Relaxed structures from a DFT study of the CsCl-type IrAl(110) / 7.9 C atoms per nm² / CsCl-type IrAl(110) junction

They can include metastable forms and reference structures, such as a clean host or a free molecule. Learned potentials proposed many of the starting structures, and made any amorphous part.

The stack (Al53C5Ir53), relaxed in r2SCAN under constraints:
111
Lattice="7.3328 0 0 2.4443 8.6418 0 0 0 35" pbc="T T F"
Ir 3.666 0 6.5
Al 6.111 0.864 6.5
Ir 1.222 1.728 6.5
Al 3.666 2.593 6.5
Ir 6.111 3.457 6.5
Al 1.222 4.321 6.5
Ir 3.666 5.185 6.5
Al 6.111 6.049 6.5
Ir 8.555 6.913 6.5
Al 3.666 7.778 6.5
Ir 0 0 8.617
Al 2.444 0.864 8.617
Ir 4.889 1.728 8.617
Al 7.333 2.593 8.617
Ir 2.444 3.457 8.617
Al 4.889 4.321 8.617
Ir 7.333 5.185 8.617
Al 2.444 6.049 8.617
Ir 4.889 6.913 8.617
Al 7.333 7.778 8.617
Ir 3.674 0.016 10.732
Al 6.127 0.865 10.743
Ir 1.23 1.724 10.721
Al 3.668 2.595 10.72
Ir 6.11 3.455 10.719
Al 8.548 4.32 10.722
Ir 3.662 5.186 10.712
Al 6.101 6.057 10.737
Ir 8.551 6.91 10.724
Al 3.67 7.785 10.723
Ir 0.006 0.007 12.814
Ir 4.898 1.773 12.841
Ir 2.431 3.445 12.801
Al 4.884 4.334 12.841
Ir 7.32 5.172 12.825
Al 2.484 6.057 12.825
Ir 4.897 6.917 12.823
Al 7.329 7.792 12.835
Al 2.449 0.831 12.911
Al 7.346 2.586 12.861
Ir 8.58 6.891 14.801
Ir 3.828 0.035 14.932
Ir 1.244 1.754 14.945
Ir 3.627 5.117 14.914
Al 6.186 0.892 14.972
Al 3.66 2.585 15.007
Ir 6.113 3.523 14.974
Al 8.541 4.331 14.959
Al 5.958 6.127 14.974
C 2.5 7.782 16.139
C 0.857 0.226 16.264
C 5.84 7.34 16.577
Ir 4.963 1.818 17.101
Al 7.348 2.644 17.07
Ir 2.43 3.52 17.089
Al 4.876 4.452 17.066
Ir 7.307 5.382 17.07
Al 2.545 6.051 17.107
Al 7.832 7.976 17.093
C 1.619 0.25 17.515
C 5.204 8.096 17.603
Ir 1.351 1.691 19.124
Al 6.192 0.896 19.167
Al 3.712 2.619 19.158
Ir 6.15 3.497 19.209
Al 1.234 4.337 19.179
Ir 3.692 5.181 19.237
Al 6.108 6.095 19.197
Al 3.658 7.711 19.202
Ir 3.763 0.071 19.302
Ir 8.565 6.922 19.263
Al 2.487 0.868 21.323
Ir 4.954 1.742 21.343
Al 7.379 2.579 21.291
Ir 2.458 3.438 21.33
Al 4.918 4.31 21.331
Al 2.462 6.029 21.333
Ir 4.914 6.909 21.338
Al 7.371 7.772 21.336
Ir 2.492 8.636 21.32
Ir 7.35 5.162 21.352
Ir 1.252 1.71 23.434
Ir 3.69 5.172 23.436
Ir 8.584 6.903 23.438
Ir 6.143 8.63 23.436
Al 6.145 0.858 23.456
Al 3.699 2.582 23.454
Ir 6.14 3.443 23.45
Al 1.246 4.302 23.46
Al 6.138 6.033 23.462
Al 3.695 7.768 23.461
Al 2.47 0.847 25.557
Ir 4.915 1.711 25.557
Al 7.359 2.575 25.557
Ir 2.47 3.439 25.557
Al 4.915 4.304 25.557
Ir 7.359 5.168 25.557
Al 2.47 6.032 25.557
Ir 4.915 6.896 25.557
Al 7.359 7.76 25.557
Ir 2.47 8.624 25.557
Al 6.137 0.847 27.674
Ir 1.248 1.711 27.674
Al 3.693 2.575 27.674
Ir 6.137 3.439 27.674
Al 1.248 4.304 27.674
Ir 3.693 5.168 27.674
Al 6.137 6.032 27.674
Ir 8.581 6.896 27.674
Al 3.693 7.76 27.674
Ir 6.137 8.624 27.674

The stack (Al54C5Ir54), relaxed in r2SCAN under constraints:
113
Lattice="7.3328 0 0 2.4443 8.6418 0 0 0 35" pbc="T T F"
Ir 3.666 0 6.5
Al 6.111 0.864 6.5
Ir 1.222 1.728 6.5
Al 3.666 2.593 6.5
Ir 6.111 3.457 6.5
Al 1.222 4.321 6.5
Ir 3.666 5.185 6.5
Al 6.111 6.049 6.5
Ir 8.555 6.913 6.5
Al 3.666 7.778 6.5
Ir 0 0 8.617
Al 2.444 0.864 8.617
Ir 4.889 1.728 8.617
Al 7.333 2.593 8.617
Ir 2.444 3.457 8.617
Al 4.889 4.321 8.617
Ir 7.333 5.185 8.617
Al 2.444 6.049 8.617
Ir 4.889 6.913 8.617
Al 7.333 7.778 8.617
Al 6.104 0.861 10.706
Ir 1.218 1.725 10.734
Al 3.663 2.584 10.708
Ir 6.109 3.461 10.746
Al 8.547 4.311 10.714
Ir 3.662 5.178 10.744
Al 6.107 6.036 10.71
Ir 8.546 6.897 10.745
Al 3.659 7.771 10.704
Ir 6.108 8.633 10.737
Al 2.428 0.845 12.845
Ir 4.882 1.729 12.831
Ir 2.418 3.422 12.831
Ir 4.885 6.89 12.828
Al 7.331 7.766 12.845
Ir 9.763 8.63 12.812
Al 7.308 2.564 12.865
Al 4.866 4.289 12.878
Ir 7.315 5.16 12.886
Al 2.432 6.026 12.852
Ir 3.606 5.067 14.942
Al 3.671 7.736 14.911
Ir 6.096 8.591 14.928
Al 6.058 0.787 14.999
Ir 1.146 1.624 14.971
Al 3.611 2.498 14.986
Al 1.211 4.239 14.954
Al 6.053 6.058 14.96
Ir 8.626 6.875 14.996
Ir 6.051 3.348 15.054
C 6.856 4.589 16.574
C 2.26 6.364 16.8
C 6.164 5.735 17.038
Al 2.251 0.539 17.121
Ir 2.326 3.032 17.116
C 8.167 4.417 17.071
Ir 4.274 6.593 17.134
Ir 4.721 1.46 17.183
Al 7.122 2.364 17.24
Al 4.669 4.028 17.222
Al 7.048 7.527 17.16
Ir 9.504 8.394 17.24
C 1.586 5.465 17.749
Al 5.856 5.733 19.184
Al 5.805 0.577 19.345
Ir 0.931 1.431 19.331
Al 3.382 2.273 19.316
Ir 3.265 4.876 19.252
Ir 5.797 8.334 19.316
Ir 5.776 3.143 19.405
Al 8.177 3.979 19.375
Ir 8.302 6.644 19.372
Al 3.382 7.503 19.36
Ir 2.109 3.134 21.449
Al 4.536 4.005 21.432
Ir 4.57 6.579 21.417
Al 2.125 0.542 21.458
Ir 4.545 1.394 21.486
Al 7.001 2.268 21.466
Ir 6.994 4.874 21.453
Al 2.123 5.734 21.459
Al 7.006 7.462 21.451
Ir 9.458 8.343 21.478
Ir 3.337 4.863 23.548
Al 5.778 0.544 23.599
Ir 0.894 1.408 23.564
Al 3.333 2.269 23.593
Ir 5.777 3.141 23.558
Al 8.221 4.002 23.584
Al 5.78 5.726 23.587
Ir 8.225 6.591 23.557
Al 3.342 7.452 23.584
Ir 5.774 8.305 23.561
Al 2.111 0.539 25.682
Ir 4.556 1.403 25.682
Al 7 2.267 25.682
Ir 2.111 3.131 25.682
Al 4.556 3.996 25.682
Ir 7 4.86 25.682
Al 2.111 5.724 25.682
Ir 4.556 6.588 25.682
Al 7 7.452 25.682
Ir 9.444 8.316 25.682
Al 5.778 0.539 27.799
Ir 0.889 1.403 27.799
Al 3.333 2.267 27.799
Ir 5.778 3.131 27.799
Al 8.222 3.996 27.799
Ir 3.333 4.86 27.799
Al 5.778 5.724 27.799
Ir 8.222 6.588 27.799
Al 3.333 7.452 27.799
Ir 5.778 8.316 27.799

The stack (Al53C5Ir53), relaxed in r2SCAN under constraints:
111
Lattice="7.3328 0 0 2.4443 8.6418 0 0 0 35" pbc="T T F"
Ir 3.666 0 6.5
Al 6.111 0.864 6.5
Ir 1.222 1.728 6.5
Al 3.666 2.593 6.5
Ir 6.111 3.457 6.5
Al 1.222 4.321 6.5
Ir 3.666 5.185 6.5
Al 6.111 6.049 6.5
Ir 8.555 6.913 6.5
Al 3.666 7.778 6.5
Ir 0 0 8.617
Al 2.444 0.864 8.617
Ir 4.889 1.728 8.617
Al 7.333 2.593 8.617
Ir 2.444 3.457 8.617
Al 4.889 4.321 8.617
Ir 7.333 5.185 8.617
Al 2.444 6.049 8.617
Ir 4.889 6.913 8.617
Al 7.333 7.778 8.617
Al 6.113 0.868 10.708
Ir 1.227 1.74 10.746
Al 3.669 2.592 10.708
Ir 6.11 3.455 10.745
Al 1.225 4.321 10.712
Ir 3.668 5.186 10.743
Al 6.112 6.047 10.704
Ir 8.557 6.913 10.738
Al 3.663 7.786 10.701
Ir 6.11 8.638 10.739
Ir 0.01 0.023 12.825
Al 2.449 0.868 12.847
Ir 4.884 1.724 12.845
Ir 2.459 3.457 12.849
Ir 7.333 5.192 12.838
Ir 4.88 6.914 12.83
Al 7.346 7.783 12.84
Al 7.319 2.606 12.879
Al 4.896 4.314 12.859
Al 2.458 6.048 12.851
Al 1.238 4.295 14.926
Al 6.056 6.08 14.9
Ir 8.584 6.96 14.891
Al 6.136 0.882 14.974
Ir 1.255 1.732 14.965
Al 3.727 2.586 15.001
Ir 6.127 3.492 14.982
Ir 3.627 5.186 14.985
Al 3.653 7.795 14.958
Ir 6.118 8.622 14.96
C 8.077 5.633 16.448
C 6.767 5.002 16.569
Ir 4.712 6.769 17.038
Al 2.487 0.8 17.077
Ir 4.931 1.681 17.071
Al 7.389 2.519 17.086
Ir 2.567 3.451 17.096
C 3.178 5.446 17.103
Al 7.376 7.786 17.061
Ir 2.485 8.637 17.075
C 1.773 5.509 17.513
C 6.279 4.768 17.84
Al 6.154 0.803 19.184
Ir 1.305 1.669 19.189
Al 3.737 2.669 19.164
Ir 6.16 3.327 19.175
Al 1.339 4.291 19.222
Ir 8.616 6.898 19.177
Al 3.683 7.631 19.176
Ir 6.127 8.598 19.163
Al 6.108 6.082 19.272
Al 4.886 4.305 21.195
Al 2.549 5.962 21.186
Al 2.498 0.818 21.299
Ir 4.939 1.673 21.299
Al 7.388 2.532 21.301
Ir 2.49 3.399 21.305
Ir 7.379 5.128 21.288
Ir 4.94 6.879 21.318
Al 7.39 7.733 21.291
Ir 2.499 8.597 21.306
Al 6.159 0.815 23.422
Ir 1.265 1.669 23.416
Al 3.717 2.544 23.422
Ir 6.154 3.415 23.385
Al 1.273 4.27 23.419
Ir 3.718 5.136 23.386
Al 6.166 6.003 23.421
Ir 8.615 6.857 23.384
Al 3.717 7.728 23.431
Ir 6.17 8.601 23.414
Al 2.497 0.816 25.517
Ir 4.941 1.68 25.517
Al 7.386 2.544 25.517
Ir 2.497 3.409 25.517
Al 4.941 4.273 25.517
Ir 7.386 5.137 25.517
Al 2.497 6.001 25.517
Ir 4.941 6.865 25.517
Al 7.386 7.729 25.517
Ir 2.497 8.594 25.517
Al 6.163 0.816 27.633
Ir 1.275 1.68 27.633
Al 3.719 2.544 27.633
Ir 6.163 3.409 27.633
Al 1.275 4.273 27.633
Ir 3.719 5.137 27.633
Al 6.163 6.001 27.633
Ir 8.608 6.865 27.633
Al 3.719 7.729 27.633
Ir 6.163 8.594 27.633

The stack (Al53C5Ir53), relaxed in r2SCAN under constraints:
111
Lattice="7.3328 0 0 2.4443 8.6418 0 0 0 35" pbc="T T F"
Ir 3.666 0 6.5
Al 6.111 0.864 6.5
Ir 1.222 1.728 6.5
Al 3.666 2.593 6.5
Ir 6.111 3.457 6.5
Al 1.222 4.321 6.5
Ir 3.666 5.185 6.5
Al 6.111 6.049 6.5
Ir 8.555 6.913 6.5
Al 3.666 7.778 6.5
Ir 0 0 8.617
Al 2.444 0.864 8.617
Ir 4.889 1.728 8.617
Al 7.333 2.593 8.617
Ir 2.444 3.457 8.617
Al 4.889 4.321 8.617
Ir 7.333 5.185 8.617
Al 2.444 6.049 8.617
Ir 4.889 6.913 8.617
Al 7.333 7.778 8.617
Ir 3.673 0.012 10.733
Al 6.127 0.86 10.732
Ir 1.226 1.732 10.731
Al 3.669 2.592 10.71
Ir 6.122 3.466 10.738
Al 8.552 4.321 10.713
Ir 3.661 5.181 10.722
Al 6.101 6.06 10.728
Ir 8.546 6.906 10.727
Al 3.669 7.782 10.719
Ir 0.001 0 12.83
Ir 4.9 1.757 12.819
Ir 2.438 3.449 12.82
Al 4.89 4.33 12.828
Al 2.46 6.083 12.809
Ir 4.904 6.911 12.813
Al 7.339 7.788 12.842
Al 2.408 0.841 12.867
Al 7.348 2.569 12.874
Ir 7.343 5.195 12.863
Ir 3.734 0.09 14.857
Al 3.652 2.621 14.941
Al 8.538 4.295 14.947
Ir 3.619 5.216 14.863
Al 6.145 0.855 14.952
Ir 1.267 1.754 15
Ir 6.087 3.469 14.953
Al 6.147 6.093 14.974
Ir 8.638 6.942 14.958
C 3.986 6.914 15.903
C 2.944 7.789 16.226
C 5.262 7.434 16.32
C 1.139 0.413 16.833
Ir 4.807 1.677 17.02
Al 7.253 2.421 17.021
Ir 2.402 3.462 17.04
Al 4.803 4.303 17.041
Al 7.33 7.696 17.012
Ir 7.262 5.071 17.074
Al 2.351 5.973 17.125
C 4.996 8.578 17.116
Ir 3.439 0.03 19.002
Al 5.992 0.741 19.048
Ir 1.11 1.618 19.047
Al 3.551 2.549 19.103
Ir 5.995 3.362 19.13
Al 8.437 4.216 19.146
Al 5.938 5.999 19.073
Al 3.471 7.676 19.131
Ir 3.559 5.124 19.175
Ir 8.37 6.817 19.162
Al 2.293 0.76 21.221
Ir 4.746 1.614 21.223
Al 7.193 2.47 21.204
Ir 2.286 3.331 21.242
Al 4.75 4.206 21.242
Al 2.276 5.936 21.248
Ir 4.739 6.827 21.232
Al 7.155 7.686 21.209
Ir 9.615 8.536 21.226
Ir 7.167 5.07 21.251
Ir 1.062 1.611 23.332
Ir 5.95 3.339 23.341
Ir 3.509 5.072 23.331
Ir 8.395 6.805 23.336
Ir 5.954 8.531 23.332
Al 5.953 0.754 23.365
Al 3.513 2.475 23.366
Al 8.39 4.206 23.367
Al 5.953 5.937 23.367
Al 3.507 7.669 23.364
Al 2.283 0.747 25.459
Ir 4.727 1.611 25.459
Al 7.171 2.475 25.459
Ir 2.283 3.339 25.459
Al 4.727 4.204 25.459
Ir 7.171 5.068 25.459
Al 2.283 5.932 25.459
Ir 4.727 6.796 25.459
Al 7.171 7.66 25.459
Ir 9.615 8.524 25.459
Al 5.949 0.747 27.575
Ir 1.061 1.611 27.575
Al 3.505 2.475 27.575
Ir 5.949 3.339 27.575
Al 8.393 4.204 27.575
Ir 3.505 5.068 27.575
Al 5.949 5.932 27.575
Ir 8.393 6.796 27.575
Al 3.505 7.66 27.575
Ir 5.949 8.524 27.575

The stack (Al53C5Ir53), relaxed in r2SCAN under constraints:
111
Lattice="7.3328 0 0 2.4443 8.6418 0 0 0 35" pbc="T T F"
Ir 3.666 0 6.5
Al 6.111 0.864 6.5
Ir 1.222 1.728 6.5
Al 3.666 2.593 6.5
Ir 6.111 3.457 6.5
Al 1.222 4.321 6.5
Ir 3.666 5.185 6.5
Al 6.111 6.049 6.5
Ir 8.555 6.913 6.5
Al 3.666 7.778 6.5
Ir 0 0 8.617
Al 2.444 0.864 8.617
Ir 4.889 1.728 8.617
Al 7.333 2.593 8.617
Ir 2.444 3.457 8.617
Al 4.889 4.321 8.617
Ir 7.333 5.185 8.617
Al 2.444 6.049 8.617
Ir 4.889 6.913 8.617
Al 7.333 7.778 8.617
Al 6.111 0.863 10.702
Ir 1.225 1.729 10.733
Al 3.666 2.592 10.705
Ir 6.113 3.466 10.738
Al 1.224 4.328 10.716
Ir 3.674 5.187 10.745
Al 6.12 6.05 10.718
Ir 8.562 6.913 10.745
Al 3.679 7.773 10.717
Ir 6.112 8.63 10.732
Ir 0.004 0.006 12.824
Al 2.456 0.859 12.839
Ir 4.876 1.713 12.804
Al 7.334 2.591 12.822
Ir 2.444 3.457 12.835
Al 4.887 4.326 12.859
Ir 7.346 5.192 12.86
Al 2.461 6.056 12.854
Ir 4.919 6.913 12.86
Al 7.348 7.771 12.876
Al 6.102 0.874 14.938
Ir 1.225 1.745 14.926
Ir 6.135 3.431 14.891
Ir 3.708 5.186 14.935
Al 3.709 7.793 14.937
Ir 3.672 0.001 14.977
Al 3.68 2.61 14.962
Al 1.233 4.33 14.992
Ir 8.681 6.922 15.013
Al 6.201 6.028 15.112
C 9.003 6.093 16.926
Ir 4.901 1.74 17.048
Al 7.334 2.632 17.034
Al 4.936 4.338 17.02
Ir 7.304 0.051 17.071
Al 2.434 0.914 17.082
Ir 2.502 3.431 17.109
Ir 4.637 6.971 17.147
Al 7.303 7.798 17.157
C 6.375 6.047 17.308
C 8.379 4.911 17.47
C 2.729 6.609 17.718
C 6.992 4.93 17.826
Ir 6.124 3.503 19.15
Ir 3.681 5.26 19.127
Ir 3.611 0.092 19.182
Al 6.081 0.847 19.199
Ir 1.185 1.798 19.194
Al 3.692 2.621 19.204
Al 3.599 7.847 19.295
Al 1.289 4.422 19.376
Al 7.393 7.69 21.061
Al 4.936 4.396 21.241
Al 2.43 6.129 21.23
Ir 7.328 0.059 21.319
Al 2.455 0.898 21.303
Ir 4.905 1.758 21.299
Al 7.329 2.637 21.304
Ir 2.493 3.482 21.322
Ir 4.913 6.962 21.289
Ir 7.369 5.191 21.364
Ir 3.698 0.027 23.386
Al 6.121 0.891 23.423
Ir 1.248 1.775 23.414
Al 3.691 2.616 23.427
Ir 6.103 3.471 23.419
Al 8.561 4.362 23.42
Ir 3.679 5.213 23.385
Al 6.121 6.087 23.406
Ir 8.574 6.958 23.393
Al 3.702 7.803 23.393
Ir 0.019 0.029 25.512
Al 2.463 0.893 25.512
Ir 4.907 1.757 25.512
Al 7.351 2.621 25.512
Ir 2.463 3.485 25.512
Al 4.907 4.35 25.512
Ir 7.351 5.214 25.512
Al 2.463 6.078 25.512
Ir 4.907 6.942 25.512
Al 7.351 7.806 25.512
Ir 3.685 0.029 27.629
Al 6.129 0.893 27.629
Ir 1.241 1.757 27.629
Al 3.685 2.621 27.629
Ir 6.129 3.485 27.629
Al 1.241 4.35 27.629
Ir 3.685 5.214 27.629
Al 6.129 6.078 27.629
Ir 8.574 6.942 27.629
Al 3.685 7.806 27.629

The stack (Al53C5Ir53), relaxed in r2SCAN under constraints:
111
Lattice="7.3328 0 0 2.4443 8.6418 0 0 0 35" pbc="T T F"
Ir 3.666 0 6.5
Al 6.111 0.864 6.5
Ir 1.222 1.728 6.5
Al 3.666 2.593 6.5
Ir 6.111 3.457 6.5
Al 1.222 4.321 6.5
Ir 3.666 5.185 6.5
Al 6.111 6.049 6.5
Ir 8.555 6.913 6.5
Al 3.666 7.778 6.5
Ir 0 0 8.617
Al 2.444 0.864 8.617
Ir 4.889 1.728 8.617
Al 7.333 2.593 8.617
Ir 2.444 3.457 8.617
Al 4.889 4.321 8.617
Ir 7.333 5.185 8.617
Al 2.444 6.049 8.617
Ir 4.889 6.913 8.617
Al 7.333 7.778 8.617
Ir 3.668 0.005 10.728
Al 6.127 0.856 10.738
Ir 1.227 1.73 10.726
Al 3.676 2.593 10.717
Ir 6.109 3.457 10.715
Al 8.547 4.324 10.712
Ir 3.655 5.187 10.73
Al 6.093 6.055 10.735
Ir 8.551 6.908 10.735
Al 3.662 7.777 10.734
Al 2.401 0.861 12.835
Ir 4.912 1.749 12.82
Al 7.33 2.576 12.849
Ir 2.44 3.465 12.819
Al 4.885 4.334 12.84
Ir 7.323 5.156 12.82
Ir 4.889 6.908 12.831
Al 7.331 7.778 12.831
Ir 7.327 0.003 12.861
Al 2.455 6.083 12.875
Ir 3.645 0.068 14.81
Al 3.693 2.63 14.906
Al 8.546 4.293 14.941
Ir 8.47 6.851 14.934
Al 6.192 0.756 15.017
Ir 1.267 1.773 14.997
Ir 6.096 3.441 14.955
Ir 3.664 5.211 14.967
Al 6.087 6.083 15.006
C 4.936 7.84 16.171
C 4.302 6.643 16.41
C 1.752 1.33 17.033
Ir 4.804 1.665 17.042
Al 7.197 2.445 17.039
Al 2.278 6.077 17.028
Al 7.552 7.789 17.037
Ir 2.43 3.337 17.074
Al 4.854 4.303 17.069
Ir 7.304 5.062 17.074
C 2.706 0.236 17.155
C 4.137 6.435 17.842
Al 5.903 6.09 18.982
Ir 3.598 0.06 19.078
Al 6.071 0.771 19.097
Ir 1.181 1.656 19.096
Al 3.624 2.541 19.202
Ir 6.023 3.383 19.164
Al 8.408 4.242 19.191
Ir 3.441 5.01 19.21
Ir 8.411 6.822 19.193
Al 3.539 7.748 19.154
Ir 4.759 6.829 21.244
Al 7.191 7.702 21.245
Al 2.357 0.772 21.262
Ir 4.809 1.644 21.296
Al 7.225 2.516 21.275
Ir 2.315 3.349 21.313
Al 4.769 4.242 21.27
Ir 7.186 5.103 21.282
Al 2.309 5.963 21.288
Ir 9.671 8.575 21.259
Al 5.999 0.786 23.415
Ir 1.104 1.638 23.383
Al 3.552 2.508 23.413
Ir 5.986 3.379 23.393
Al 8.422 4.243 23.406
Ir 3.543 5.107 23.384
Al 5.987 5.969 23.403
Ir 8.433 6.841 23.371
Al 3.55 7.698 23.4
Ir 5.998 8.558 23.378
Al 2.322 0.783 25.504
Ir 4.766 1.648 25.504
Al 7.21 2.512 25.504
Ir 2.322 3.376 25.504
Al 4.766 4.24 25.504
Ir 7.21 5.104 25.504
Al 2.322 5.969 25.504
Ir 4.766 6.833 25.504
Al 7.21 7.697 25.504
Ir 9.655 8.561 25.504
Al 5.988 0.783 27.62
Ir 1.1 1.648 27.62
Al 3.544 2.512 27.62
Ir 5.988 3.376 27.62
Al 8.432 4.24 27.62
Ir 3.544 5.104 27.62
Al 5.988 5.969 27.62
Ir 8.432 6.833 27.62
Al 3.544 7.697 27.62
Ir 5.988 8.561 27.62

The stack (Al54C5Ir54), relaxed in r2SCAN under constraints:
113
Lattice="7.3328 0 0 2.4443 8.6418 0 0 0 35" pbc="T T F"
Ir 3.666 0 6.5
Al 6.111 0.864 6.5
Ir 1.222 1.728 6.5
Al 3.666 2.593 6.5
Ir 6.111 3.457 6.5
Al 1.222 4.321 6.5
Ir 3.666 5.185 6.5
Al 6.111 6.049 6.5
Ir 8.555 6.913 6.5
Al 3.666 7.778 6.5
Ir 0 0 8.617
Al 2.444 0.864 8.617
Ir 4.889 1.728 8.617
Al 7.333 2.593 8.617
Ir 2.444 3.457 8.617
Al 4.889 4.321 8.617
Ir 7.333 5.185 8.617
Al 2.444 6.049 8.617
Ir 4.889 6.913 8.617
Al 7.333 7.778 8.617
Ir 3.669 0.002 10.742
Al 6.113 0.872 10.705
Ir 1.228 1.736 10.745
Al 3.673 2.598 10.707
Ir 6.118 3.465 10.738
Al 1.23 4.331 10.706
Ir 3.672 5.194 10.744
Al 6.116 6.061 10.702
Ir 8.563 6.926 10.749
Al 3.672 7.788 10.712
Ir 4.898 1.736 12.833
Al 7.337 2.61 12.85
Ir 2.464 3.483 12.849
Al 4.9 4.334 12.837
Ir 7.344 5.208 12.828
Ir 4.906 6.931 12.847
Ir 7.341 0.034 12.853
Al 2.466 0.885 12.852
Al 2.464 6.07 12.854
Al 7.356 7.796 12.873
Ir 6.116 3.525 14.93
Al 8.491 4.311 14.897
Al 3.711 7.871 14.929
Ir 3.716 0.041 14.972
Al 6.151 0.915 15.004
Ir 1.272 1.787 14.972
Al 3.723 2.619 14.959
Ir 3.707 5.316 15.027
Al 6.145 6.087 14.975
Ir 8.586 6.931 14.971
C 8.587 5.406 16.643
C 2.63 5.704 16.826
Ir 0.14 0.058 17.037
Ir 2.627 3.636 16.963
Ir 5.018 1.923 17.067
Al 7.42 2.704 17.13
Al 5.05 4.404 17.144
Ir 4.997 7.139 17.077
Al 2.546 1.054 17.188
Al 7.425 8.061 17.192
C 3.051 6.805 17.619
C 7.705 5.387 17.779
C 6.467 5.965 17.857
Al 0.692 1.194 19.432
Al 5.562 2.858 19.413
Ir 7.934 3.873 19.369
Al 3.137 4.58 19.44
Ir 5.56 0.274 19.518
Ir 3.098 2.004 19.478
Ir 3.179 7.199 19.548
Al 5.611 8.115 19.505
Ir 5.538 5.413 19.564
Al 8.064 6.437 19.599
Al 1.925 2.938 21.536
Ir 1.916 0.331 21.622
Al 4.37 1.217 21.574
Ir 6.835 2.088 21.578
Ir 4.36 3.792 21.631
Al 6.82 4.649 21.599
Ir 1.931 5.519 21.641
Al 4.377 6.38 21.635
Al 9.256 8.142 21.606
Ir 6.812 7.253 21.657
Ir 5.603 0.36 23.716
Al 0.711 1.221 23.73
Ir 3.151 2.071 23.714
Al 5.599 2.94 23.728
Ir 8.045 3.8 23.713
Al 3.16 4.659 23.744
Ir 5.604 5.534 23.733
Al 8.049 6.396 23.749
Ir 3.154 7.265 23.73
Al 5.595 8.136 23.748
Ir 1.938 0.356 25.839
Al 4.382 1.22 25.839
Ir 6.827 2.084 25.839
Al 1.938 2.948 25.839
Ir 4.382 3.813 25.839
Al 6.827 4.677 25.839
Ir 1.938 5.541 25.839
Al 4.382 6.405 25.839
Ir 6.827 7.269 25.839
Al 9.271 8.133 25.839
Ir 5.604 0.356 27.955
Al 0.716 1.22 27.955
Ir 3.16 2.084 27.955
Al 5.604 2.948 27.955
Ir 8.049 3.813 27.955
Al 3.16 4.677 27.955
Ir 5.604 5.541 27.955
Al 8.049 6.405 27.955
Ir 3.16 7.269 27.955
Al 5.604 8.133 27.955

The stack (Al53C5Ir53), relaxed in r2SCAN under constraints:
111
Lattice="7.3328 0 0 2.4443 8.6418 0 0 0 35" pbc="T T F"
Ir 3.666 0 6.5
Al 6.111 0.864 6.5
Ir 1.222 1.728 6.5
Al 3.666 2.593 6.5
Ir 6.111 3.457 6.5
Al 1.222 4.321 6.5
Ir 3.666 5.185 6.5
Al 6.111 6.049 6.5
Ir 8.555 6.913 6.5
Al 3.666 7.778 6.5
Ir 0 0 8.617
Al 2.444 0.864 8.617
Ir 4.889 1.728 8.617
Al 7.333 2.593 8.617
Ir 2.444 3.457 8.617
Al 4.889 4.321 8.617
Ir 7.333 5.185 8.617
Al 2.444 6.049 8.617
Ir 4.889 6.913 8.617
Al 7.333 7.778 8.617
Ir 3.675 0.013 10.726
Al 6.124 0.869 10.733
Ir 1.226 1.728 10.749
Al 3.67 2.587 10.715
Ir 6.115 3.46 10.728
Al 8.543 4.314 10.719
Ir 3.655 5.17 10.718
Al 6.102 6.049 10.724
Ir 8.55 6.912 10.729
Al 3.669 7.781 10.714
Ir 0.02 0 12.84
Ir 4.907 1.765 12.836
Al 4.885 4.326 12.836
Ir 7.322 5.165 12.848
Al 2.451 6.047 12.784
Ir 4.896 6.9 12.793
Al 7.31 7.791 12.81
Al 2.435 0.835 12.876
Al 7.336 2.572 12.893
Ir 2.424 3.417 12.861
Ir 8.56 6.935 14.834
Ir 3.745 0.07 14.872
Ir 3.601 5.228 14.865
Al 6.101 0.886 15.031
Al 3.629 2.607 14.989
Ir 6.095 3.501 14.968
Al 8.522 4.294 14.957
Al 6.046 6.135 14.999
Ir 1.207 1.449 15.23
C 2.889 8.019 15.413
C 3.85 7.118 15.842
C 5.134 7.662 16.325
Al 7.312 7.855 17.03
Ir 4.901 1.814 17.072
Al 7.27 2.605 17.078
Ir 2.434 3.55 17.051
Al 4.848 4.435 17.053
Ir 7.3 5.247 17.051
Al 2.438 6.146 17.055
C 1.55 0.947 17.309
C 4.815 8.492 17.494
Al 6.13 0.922 19.083
Ir 1.279 1.896 19.135
Al 6.046 6.162 19.107
Ir 8.52 6.994 19.124
Al 3.61 7.843 19.076
Ir 3.647 0.176 19.163
Al 3.689 2.714 19.154
Ir 6.099 3.555 19.172
Al 8.531 4.429 19.17
Ir 3.643 5.272 19.165
Ir 7.307 0.078 21.231
Ir 4.841 7.004 21.245
Al 7.29 7.861 21.238
Al 2.412 0.953 21.271
Ir 4.881 1.808 21.272
Al 7.302 2.672 21.27
Ir 2.4 3.537 21.3
Al 4.848 4.403 21.275
Ir 7.281 5.272 21.275
Al 2.397 6.128 21.262
Ir 3.628 0.074 23.364
Al 6.076 0.937 23.393
Ir 1.179 1.794 23.374
Al 3.632 2.667 23.399
Ir 6.07 3.532 23.379
Al 8.51 4.4 23.402
Ir 3.626 5.268 23.372
Al 6.065 6.129 23.393
Ir 8.512 6.994 23.362
Al 3.625 7.854 23.391
Ir 7.288 0.07 25.492
Al 2.4 0.934 25.492
Ir 4.844 1.799 25.492
Al 7.288 2.663 25.492
Ir 2.4 3.527 25.492
Al 4.844 4.391 25.492
Ir 7.288 5.255 25.492
Al 2.4 6.12 25.492
Ir 4.844 6.984 25.492
Al 7.288 7.848 25.492
Ir 3.622 0.07 27.608
Al 6.066 0.934 27.608
Ir 1.177 1.799 27.608
Al 3.622 2.663 27.608
Ir 6.066 3.527 27.608
Al 8.51 4.391 27.608
Ir 3.622 5.255 27.608
Al 6.066 6.12 27.608
Ir 8.51 6.984 27.608
Al 3.622 7.848 27.608
